Relaxed structures from a DFT study of Si at the (10-13)[1-210] symmetric tilt grain boundary in hcp Ru

They can include metastable forms and reference structures, such as a clean host or a free molecule. Learned potentials proposed many of the starting structures, and made any amorphous part.

A periodic cell (Ru131Si), relaxed in r2SCAN with the first 18 atoms held:
132
Lattice="8.1123 0 0 4.0562 8.2173 0 0 0 26.9493" pbc="T T T"
Ru 2.028 3.546 0
Ru 4.732 3.546 0
Ru 7.436 3.546 0
Ru 4.732 7.315 0
Ru 7.436 7.315 0
Ru 10.14 7.315 0
Ru 2.028 1.068 1.256
Ru 4.732 1.068 1.256
Ru 7.436 1.068 1.256
Ru 3.38 5.482 1.331
Ru 6.084 5.482 1.331
Ru 8.788 5.482 1.331
Ru 3.38 5.482 25.618
Ru 6.084 5.482 25.618
Ru 8.788 5.482 25.618
Ru 2.028 1.068 25.694
Ru 4.732 1.068 25.694
Ru 7.436 1.068 25.694
Ru 3.378 3.078 2.325
Ru 6.082 3.08 2.323
Ru 8.787 3.08 2.323
Ru 4.733 7.538 2.619
Ru 7.436 7.537 2.619
Ru 10.14 7.538 2.619
Ru 4.732 5.098 3.576
Ru 7.436 5.098 3.576
Ru 10.138 5.098 3.576
Ru 2.028 1.341 3.841
Ru 4.732 1.341 3.84
Ru 7.437 1.34 3.843
Ru 6.084 7.102 4.82
Ru 8.786 7.103 4.82
Ru 11.491 7.102 4.819
Ru 3.38 3.338 5
Ru 6.085 3.336 5.001
Ru 8.789 3.336 5.001
Ru 0.677 0.894 6.035
Ru 3.379 0.888 6.04
Ru 6.082 0.894 6.034
Ru 4.731 5.33 6.225
Ru 7.437 5.325 6.237
Ru 10.142 5.33 6.225
Ru 2.026 2.893 7.248
Ru 4.733 2.893 7.248
Ru 7.436 2.89 7.249
Ru 6.088 7.327 7.447
Ru 8.788 7.327 7.447
Ru 11.494 7.327 7.441
Ru 3.38 4.884 8.474
Ru 6.083 4.882 8.473
Ru 8.789 4.882 8.474
Ru 0.677 1.115 8.66
Ru 3.381 1.116 8.663
Ru 6.085 1.115 8.661
Ru 4.733 6.88 9.634
Ru 7.436 6.881 9.646
Ru 10.14 6.88 9.634
Ru 2.03 3.125 9.895
Ru 4.732 3.124 9.895
Ru 7.438 3.111 9.901
Ru 2.025 0.692 10.869
Ru 4.737 0.691 10.868
Ru 7.437 0.673 10.863
Ru 6.094 5.153 11.149
Ru 8.781 5.152 11.148
Ru 3.382 5.13 11.158
Ru 3.38 2.735 12.141
Ru 6.095 2.724 12.134
Ru 8.777 2.724 12.135
Ru 4.736 7.145 12.223
Ru 7.438 7.132 12.233
Ru 10.14 7.145 12.223
Ru 2.019 0.917 13.475
Ru 4.745 0.916 13.475
Ru 7.436 0.905 13.474
Si 7.438 4.646 13.473
Ru 4.685 4.676 13.476
Ru 10.185 4.677 13.475
Ru 4.735 7.146 14.727
Ru 7.436 7.131 14.716
Ru 10.139 7.147 14.727
Ru 3.381 2.733 14.81
Ru 6.096 2.723 14.816
Ru 8.778 2.723 14.816
Ru 3.381 5.13 15.792
Ru 6.093 5.154 15.801
Ru 8.781 5.152 15.802
Ru 2.025 0.691 16.081
Ru 4.736 0.691 16.082
Ru 7.437 0.674 16.086
Ru 7.437 3.11 17.048
Ru 2.029 3.124 17.054
Ru 4.732 3.124 17.054
Ru 4.733 6.878 17.316
Ru 7.436 6.88 17.303
Ru 10.14 6.879 17.315
Ru 0.676 1.115 18.289
Ru 3.381 1.115 18.287
Ru 6.085 1.115 18.289
Ru 3.38 4.882 18.475
Ru 6.082 4.881 18.477
Ru 8.789 4.881 18.478
Ru 6.087 7.327 19.502
Ru 8.787 7.327 19.502
Ru 11.493 7.328 19.508
Ru 2.027 2.892 19.702
Ru 4.734 2.892 19.702
Ru 7.436 2.889 19.701
Ru 4.731 5.33 20.725
Ru 7.436 5.325 20.713
Ru 10.141 5.33 20.725
Ru 0.677 0.893 20.916
Ru 3.379 0.887 20.91
Ru 6.082 0.893 20.916
Ru 3.381 3.339 21.949
Ru 6.085 3.337 21.948
Ru 8.789 3.337 21.948
Ru 6.084 7.101 22.13
Ru 8.787 7.102 22.13
Ru 11.492 7.102 22.131
Ru 2.028 1.343 23.109
Ru 4.732 1.342 23.11
Ru 7.437 1.341 23.106
Ru 4.732 5.098 23.374
Ru 7.436 5.097 23.374
Ru 10.139 5.097 23.374
Ru 4.732 7.538 24.331
Ru 7.436 7.537 24.331
Ru 10.14 7.538 24.331
Ru 3.378 3.078 24.625
Ru 6.082 3.08 24.627
Ru 8.787 3.08 24.627

A periodic cell (Ru132Si), relaxed in r2SCAN with the first 18 atoms held:
133
Lattice="8.1123 0 0 4.0562 8.2173 0 0 0 26.9493" pbc="T T T"
Ru 2.028 3.546 0
Ru 4.732 3.546 0
Ru 7.436 3.546 0
Ru 4.732 7.315 0
Ru 7.436 7.315 0
Ru 10.14 7.315 0
Ru 2.028 1.068 1.256
Ru 4.732 1.068 1.256
Ru 7.436 1.068 1.256
Ru 3.38 5.482 1.331
Ru 6.084 5.482 1.331
Ru 8.788 5.482 1.331
Ru 3.38 5.482 25.618
Ru 6.084 5.482 25.618
Ru 8.788 5.482 25.618
Ru 2.028 1.068 25.694
Ru 4.732 1.068 25.694
Ru 7.436 1.068 25.694
Ru 3.378 3.078 2.317
Ru 6.082 3.078 2.317
Ru 8.786 3.078 2.316
Ru 4.732 7.535 2.61
Ru 7.436 7.535 2.611
Ru 10.14 7.535 2.61
Ru 4.732 5.095 3.563
Ru 7.436 5.095 3.565
Ru 10.14 5.095 3.564
Ru 2.029 1.34 3.826
Ru 4.733 1.34 3.828
Ru 7.436 1.34 3.826
Ru 6.083 7.098 4.801
Ru 8.788 7.099 4.801
Ru 11.492 7.098 4.8
Ru 3.38 3.332 4.986
Ru 6.085 3.332 4.986
Ru 8.789 3.334 4.984
Ru 0.676 0.889 6.006
Ru 3.378 0.885 6.012
Ru 6.085 0.885 6.012
Ru 4.732 5.322 6.208
Ru 7.438 5.323 6.21
Ru 10.14 5.322 6.21
Ru 2.029 2.884 7.227
Ru 4.732 2.88 7.222
Ru 7.436 2.884 7.227
Ru 6.082 7.318 7.414
Ru 8.79 7.324 7.409
Ru 11.497 7.318 7.414
Ru 3.385 4.874 8.446
Ru 6.079 4.874 8.446
Ru 8.789 4.881 8.449
Ru 0.677 1.11 8.613
Ru 3.379 1.105 8.624
Ru 6.089 1.105 8.624
Ru 4.732 6.872 9.607
Ru 7.428 6.854 9.594
Ru 10.148 6.854 9.594
Ru 2.028 3.127 9.88
Ru 4.733 3.101 9.862
Ru 7.438 3.127 9.879
Ru 1.998 0.724 10.805
Ru 4.733 0.678 10.812
Ru 7.467 0.724 10.805
Ru 3.399 5.1 11.124
Ru 6.07 5.1 11.123
Ru 8.79 5.112 11.109
Ru 3.398 2.671 12.114
Ru 6.066 2.672 12.114
Ru 8.788 2.704 12.12
Ru 7.305 7.192 12.097
Ru 10.274 7.192 12.097
Ru 4.734 7.148 12.189
Ru 2.033 0.841 13.475
Ru 4.735 0.819 13.475
Ru 7.437 0.841 13.475
Ru 7.311 4.507 13.476
Ru 10.264 4.506 13.475
Ru 4.731 4.623 13.474
Si 8.789 6.197 13.474
Ru 3.399 2.67 14.836
Ru 6.067 2.671 14.837
Ru 8.789 2.704 14.831
Ru 4.732 7.149 14.76
Ru 7.305 7.192 14.853
Ru 10.271 7.193 14.853
Ru 3.399 5.101 15.826
Ru 6.069 5.1 15.825
Ru 8.79 5.112 15.84
Ru 1.998 0.724 16.145
Ru 4.732 0.678 16.138
Ru 7.467 0.724 16.145
Ru 2.028 3.126 17.07
Ru 4.732 3.101 17.087
Ru 7.437 3.127 17.07
Ru 4.732 6.871 17.342
Ru 7.428 6.853 17.356
Ru 10.148 6.853 17.356
Ru 0.676 1.11 18.337
Ru 3.378 1.105 18.326
Ru 6.088 1.105 18.326
Ru 3.384 4.873 18.503
Ru 6.078 4.873 18.503
Ru 8.788 4.88 18.501
Ru 6.081 7.319 19.535
Ru 8.789 7.324 19.54
Ru 11.497 7.319 19.535
Ru 2.029 2.884 19.723
Ru 4.732 2.88 19.728
Ru 7.436 2.884 19.722
Ru 4.732 5.322 20.741
Ru 7.437 5.324 20.74
Ru 10.139 5.323 20.74
Ru 0.675 0.888 20.946
Ru 3.378 0.884 20.939
Ru 6.085 0.884 20.939
Ru 3.38 3.333 21.963
Ru 6.085 3.332 21.963
Ru 8.789 3.334 21.965
Ru 6.084 7.098 22.149
Ru 8.788 7.099 22.149
Ru 11.492 7.098 22.149
Ru 2.029 1.341 23.124
Ru 4.733 1.341 23.122
Ru 7.436 1.341 23.124
Ru 4.732 5.095 23.386
Ru 7.436 5.095 23.385
Ru 10.14 5.095 23.385
Ru 4.732 7.535 24.34
Ru 7.436 7.535 24.339
Ru 10.14 7.535 24.339
Ru 3.379 3.078 24.634
Ru 6.082 3.078 24.634
Ru 8.786 3.079 24.634

A slab (Ru132Si), relaxed in r2SCAN with the first 18 atoms held:
133
Lattice="8.1123 0 0 4.0562 8.2173 0 0 0 38.53" pbc="T T F"
Ru 3.381 5.483 18.54
Ru 6.085 5.483 18.54
Ru 8.789 5.483 18.54
Ru 2.029 1.065 18.611
Ru 4.733 1.065 18.611
Ru 7.437 1.065 18.611
Ru 2.029 3.547 19.868
Ru 4.733 3.547 19.868
Ru 7.437 3.547 19.868
Ru 4.733 7.319 19.875
Ru 7.437 7.319 19.875
Ru 10.141 7.319 19.875
Ru 2.029 1.07 21.126
Ru 4.733 1.07 21.126
Ru 7.437 1.07 21.126
Ru 3.381 5.483 21.204
Ru 6.085 5.483 21.204
Ru 8.789 5.483 21.204
Si 8.784 6.568 5.716
Ru 4.73 0.822 6.423
Ru 2.009 0.907 6.493
Ru 7.451 0.906 6.494
Ru 7.432 4.687 6.645
Ru 10.138 4.69 6.645
Ru 4.729 4.664 6.69
Ru 4.729 7.18 7.552
Ru 7.382 7.153 7.603
Ru 10.189 7.154 7.603
Ru 3.395 2.707 7.709
Ru 6.063 2.707 7.709
Ru 8.786 2.722 7.68
Ru 3.373 5.113 8.78
Ru 6.086 5.113 8.779
Ru 8.785 5.117 8.774
Ru 2.01 0.685 9.001
Ru 4.729 0.674 8.966
Ru 7.449 0.685 9.001
Ru 2.03 3.124 9.983
Ru 4.729 3.116 9.992
Ru 7.428 3.125 9.983
Ru 4.729 6.907 10.2
Ru 7.429 6.895 10.202
Ru 10.142 6.895 10.202
Ru 0.674 1.121 11.216
Ru 3.381 1.122 11.203
Ru 6.079 1.122 11.203
Ru 3.377 4.88 11.402
Ru 6.081 4.881 11.401
Ru 8.785 4.879 11.39
Ru 6.081 7.319 12.409
Ru 8.786 7.322 12.415
Ru 11.491 7.319 12.409
Ru 2.026 2.892 12.628
Ru 4.73 2.893 12.633
Ru 7.433 2.892 12.628
Ru 4.731 5.339 13.647
Ru 7.436 5.339 13.646
Ru 10.137 5.339 13.646
Ru 0.674 0.894 13.84
Ru 3.378 0.894 13.837
Ru 6.083 0.894 13.837
Ru 3.378 3.336 14.868
Ru 6.084 3.336 14.868
Ru 8.787 3.336 14.867
Ru 6.082 7.104 15.047
Ru 8.786 7.103 15.044
Ru 11.491 7.104 15.047
Ru 2.027 1.337 16.026
Ru 4.731 1.339 16.027
Ru 7.435 1.337 16.026
Ru 4.731 5.097 16.297
Ru 7.436 5.096 16.296
Ru 10.139 5.095 16.296
Ru 4.732 7.537 17.251
Ru 7.436 7.536 17.251
Ru 10.141 7.536 17.251
Ru 3.378 3.081 17.547
Ru 6.083 3.082 17.548
Ru 8.787 3.082 17.548
Ru 3.379 3.079 22.198
Ru 6.083 3.079 22.198
Ru 8.787 3.079 22.199
Ru 4.733 7.539 22.492
Ru 7.437 7.539 22.492
Ru 10.141 7.539 22.492
Ru 4.733 5.105 23.445
Ru 7.437 5.105 23.445
Ru 10.141 5.105 23.445
Ru 2.029 1.347 23.71
Ru 4.733 1.347 23.71
Ru 7.437 1.347 23.71
Ru 6.085 7.111 24.687
Ru 8.789 7.111 24.687
Ru 11.493 7.111 24.687
Ru 3.381 3.347 24.869
Ru 6.085 3.347 24.869
Ru 8.789 3.347 24.869
Ru 0.676 0.891 25.908
Ru 3.38 0.891 25.908
Ru 6.084 0.891 25.908
Ru 4.733 5.326 26.106
Ru 7.437 5.326 26.106
Ru 10.141 5.326 26.106
Ru 2.028 2.884 27.114
Ru 4.732 2.884 27.114
Ru 7.437 2.884 27.114
Ru 6.085 7.334 27.325
Ru 8.79 7.334 27.325
Ru 11.494 7.334 27.325
Ru 3.381 4.9 28.336
Ru 6.085 4.9 28.336
Ru 8.789 4.9 28.336
Ru 0.676 1.123 28.538
Ru 3.38 1.123 28.538
Ru 6.085 1.123 28.538
Ru 4.733 6.875 29.541
Ru 7.437 6.875 29.541
Ru 10.141 6.875 29.541
Ru 2.029 3.131 29.727
Ru 4.733 3.131 29.727
Ru 7.437 3.131 29.727
Ru 2.03 0.729 30.811
Ru 4.734 0.729 30.811
Ru 7.438 0.729 30.811
Ru 3.381 5.179 30.996
Ru 6.085 5.179 30.996
Ru 8.789 5.179 30.996
Ru 3.381 2.688 31.822
Ru 6.085 2.688 31.822
Ru 8.789 2.688 31.822
Ru 4.734 7.119 32.034
Ru 7.438 7.119 32.034
Ru 10.143 7.119 32.034

A slab (Ru131Si), relaxed in r2SCAN with the first 18 atoms held:
132
Lattice="8.1123 0 0 4.0562 8.2173 0 0 0 38.53" pbc="T T F"
Ru 3.381 5.483 18.54
Ru 6.085 5.483 18.54
Ru 8.789 5.483 18.54
Ru 2.029 1.065 18.611
Ru 4.733 1.065 18.611
Ru 7.437 1.065 18.611
Ru 2.029 3.547 19.868
Ru 4.733 3.547 19.868
Ru 7.437 3.547 19.868
Ru 4.733 7.319 19.875
Ru 7.437 7.319 19.875
Ru 10.141 7.319 19.875
Ru 2.029 1.07 21.126
Ru 4.733 1.07 21.126
Ru 7.437 1.07 21.126
Ru 3.381 5.483 21.204
Ru 6.085 5.483 21.204
Ru 8.789 5.483 21.204
Ru 2.026 0.897 6.493
Ru 4.731 0.897 6.493
Ru 7.435 0.897 6.493
Ru 4.729 4.68 6.702
Ru 7.433 4.68 6.702
Ru 10.137 4.68 6.702
Ru 4.729 7.174 7.528
Ru 7.434 7.173 7.528
Ru 10.138 7.174 7.528
Ru 3.378 2.723 7.715
Ru 6.082 2.723 7.715
Ru 8.787 2.723 7.716
Ru 3.378 5.125 8.794
Ru 6.082 5.125 8.794
Ru 8.786 5.125 8.794
Ru 2.026 0.654 8.986
Ru 4.73 0.654 8.986
Ru 7.434 0.654 8.986
Ru 2.025 3.121 9.994
Ru 4.729 3.121 9.994
Ru 7.433 3.121 9.994
Ru 4.73 6.9 10.19
Ru 7.434 6.9 10.19
Ru 10.138 6.9 10.19
Ru 0.674 1.12 11.206
Ru 3.378 1.12 11.207
Ru 6.082 1.12 11.206
Ru 3.377 4.876 11.406
Ru 6.082 4.876 11.407
Ru 8.786 4.876 11.407
Ru 6.082 7.315 12.406
Ru 8.787 7.315 12.406
Ru 11.491 7.316 12.406
Ru 2.025 2.892 12.632
Ru 4.73 2.892 12.632
Ru 7.434 2.892 12.632
Ru 4.731 5.338 13.649
Ru 7.435 5.338 13.649
Ru 10.139 5.338 13.649
Ru 0.675 0.891 13.834
Ru 3.379 0.891 13.834
Ru 6.083 0.891 13.834
Ru 3.379 3.335 14.868
Ru 6.083 3.335 14.868
Ru 8.787 3.335 14.868
Ru 6.082 7.104 15.046
Ru 8.787 7.104 15.046
Ru 11.491 7.104 15.047
Ru 2.027 1.337 16.025
Ru 4.731 1.337 16.025
Ru 7.436 1.338 16.025
Ru 4.731 5.095 16.297
Ru 7.435 5.095 16.297
Ru 10.139 5.095 16.296
Ru 4.732 7.536 17.25
Ru 7.436 7.536 17.25
Ru 10.14 7.536 17.25
Ru 3.379 3.081 17.549
Ru 6.083 3.081 17.549
Ru 8.787 3.081 17.549
Ru 3.38 3.081 22.194
Ru 6.084 3.08 22.199
Ru 8.787 3.079 22.199
Ru 4.733 7.54 22.492
Ru 7.437 7.539 22.49
Ru 10.142 7.54 22.492
Ru 4.731 5.105 23.445
Ru 7.437 5.106 23.447
Ru 10.142 5.105 23.444
Ru 2.028 1.349 23.709
Ru 4.734 1.349 23.709
Ru 7.437 1.347 23.714
Ru 6.085 7.11 24.682
Ru 8.788 7.109 24.682
Ru 11.493 7.112 24.69
Ru 3.381 3.341 24.877
Ru 6.086 3.347 24.869
Ru 8.789 3.347 24.869
Ru 0.674 0.889 25.913
Ru 3.381 0.897 25.907
Ru 6.087 0.889 25.913
Ru 4.735 5.328 26.104
Ru 7.437 5.327 26.108
Ru 10.14 5.328 26.105
Ru 2.03 2.885 27.12
Ru 4.731 2.885 27.12
Ru 7.437 2.882 27.119
Ru 6.072 7.338 27.304
Ru 8.804 7.338 27.304
Ru 11.494 7.333 27.337
Ru 3.381 4.896 28.343
Ru 6.088 4.902 28.342
Ru 8.786 4.903 28.342
Ru 0.681 1.117 28.543
Ru 3.381 1.125 28.544
Ru 6.081 1.118 28.543
Ru 4.744 6.873 29.544
Ru 7.437 6.899 29.482
Ru 10.131 6.873 29.544
Ru 2.018 3.144 29.737
Ru 4.744 3.145 29.738
Ru 7.437 3.119 29.746
Ru 2.051 0.74 30.798
Ru 4.713 0.74 30.798
Ru 7.438 0.715 30.823
Ru 6.081 5.134 30.963
Ru 8.794 5.136 30.963
Ru 3.381 5.192 31.019
Ru 3.381 2.723 31.824
Ru 6.092 2.665 31.845
Ru 8.782 2.666 31.845
Si 7.437 7.074 31.931
Ru 4.722 7.12 32.05
Ru 10.153 7.119 32.05

A slab (Ru131Si), relaxed in r2SCAN with the first 18 atoms held:
132
Lattice="8.1123 0 0 4.0562 8.2173 0 0 0 38.53" pbc="T T F"
Ru 3.381 5.483 18.54
Ru 6.085 5.483 18.54
Ru 8.789 5.483 18.54
Ru 2.029 1.065 18.611
Ru 4.733 1.065 18.611
Ru 7.437 1.065 18.611
Ru 2.029 3.547 19.868
Ru 4.733 3.547 19.868
Ru 7.437 3.547 19.868
Ru 4.733 7.319 19.875
Ru 7.437 7.319 19.875
Ru 10.141 7.319 19.875
Ru 2.029 1.07 21.126
Ru 4.733 1.07 21.126
Ru 7.437 1.07 21.126
Ru 3.381 5.483 21.204
Ru 6.085 5.483 21.204
Ru 8.789 5.483 21.204
Ru 2.038 0.89 6.494
Ru 4.742 0.89 6.494
Ru 7.446 0.89 6.494
Ru 4.739 4.673 6.703
Ru 7.444 4.673 6.703
Ru 10.148 4.673 6.703
Ru 4.74 7.166 7.528
Ru 7.444 7.166 7.528
Ru 10.148 7.166 7.528
Ru 3.389 2.716 7.716
Ru 6.093 2.716 7.716
Ru 8.797 2.716 7.716
Ru 3.388 5.119 8.795
Ru 6.092 5.119 8.795
Ru 8.796 5.119 8.795
Ru 2.036 0.647 8.986
Ru 4.74 0.647 8.986
Ru 7.444 0.647 8.986
Ru 2.034 3.115 9.994
Ru 4.739 3.115 9.994
Ru 7.443 3.115 9.994
Ru 4.739 6.893 10.191
Ru 7.443 6.893 10.191
Ru 10.147 6.893 10.191
Ru 0.683 1.114 11.207
Ru 3.387 1.114 11.207
Ru 6.091 1.114 11.207
Ru 3.386 4.87 11.407
Ru 6.09 4.87 11.407
Ru 8.794 4.87 11.407
Ru 6.09 7.31 12.406
Ru 8.794 7.31 12.406
Ru 11.499 7.31 12.406
Ru 2.033 2.886 12.632
Ru 4.737 2.887 12.632
Ru 7.441 2.886 12.632
Ru 4.737 5.333 13.649
Ru 7.441 5.334 13.649
Ru 10.146 5.334 13.649
Ru 0.681 0.887 13.834
Ru 3.385 0.887 13.834
Ru 6.089 0.887 13.834
Ru 3.384 3.332 14.869
Ru 6.089 3.332 14.869
Ru 8.793 3.332 14.869
Ru 6.087 7.1 15.047
Ru 8.791 7.1 15.047
Ru 11.496 7.1 15.047
Ru 2.032 1.334 16.024
Ru 4.736 1.334 16.024
Ru 7.44 1.334 16.024
Ru 4.734 5.093 16.297
Ru 7.439 5.093 16.297
Ru 10.143 5.093 16.297
Ru 4.734 7.534 17.25
Ru 7.439 7.535 17.251
Ru 10.142 7.535 17.251
Ru 3.381 3.08 17.549
Ru 6.085 3.08 17.549
Ru 8.789 3.08 17.549
Ru 3.378 3.08 22.198
Ru 6.084 3.08 22.199
Ru 8.788 3.079 22.202
Ru 4.733 7.538 22.493
Ru 7.438 7.54 22.491
Ru 10.14 7.54 22.491
Ru 4.733 5.103 23.442
Ru 7.437 5.102 23.442
Ru 10.14 5.102 23.442
Ru 2.03 1.344 23.711
Ru 4.733 1.344 23.712
Ru 7.436 1.344 23.71
Ru 6.085 7.108 24.687
Ru 8.789 7.102 24.698
Ru 11.493 7.109 24.687
Ru 3.386 3.342 24.867
Ru 6.082 3.343 24.867
Ru 8.79 3.336 24.879
Ru 0.676 0.885 25.911
Ru 3.382 0.886 25.909
Ru 6.082 0.885 25.909
Ru 4.733 5.322 26.098
Ru 7.44 5.328 26.103
Ru 10.139 5.328 26.103
Ru 2.027 2.878 27.096
Ru 4.733 2.876 27.125
Ru 7.439 2.878 27.096
Ru 6.09 7.327 27.328
Ru 8.789 7.325 27.333
Ru 11.49 7.327 27.328
Ru 3.385 4.901 28.319
Ru 6.081 4.901 28.318
Ru 8.789 4.888 28.344
Ru 0.677 1.113 28.546
Ru 6.087 1.114 28.55
Ru 3.379 1.113 28.55
Ru 4.733 6.861 29.54
Ru 7.427 6.875 29.565
Ru 10.151 6.875 29.565
Ru 2.032 3.134 29.687
Ru 4.734 3.128 29.744
Ru 7.434 3.134 29.687
Ru 2.023 0.687 30.802
Ru 4.734 0.733 30.843
Ru 7.443 0.686 30.801
Ru 3.388 5.163 30.975
Ru 6.078 5.163 30.975
Ru 8.789 5.172 30.982
Si 8.789 2.646 31.718
Ru 3.358 2.681 31.844
Ru 6.109 2.68 31.845
Ru 4.735 7.074 32.031
Ru 7.438 7.097 32.061
Ru 10.143 7.096 32.06
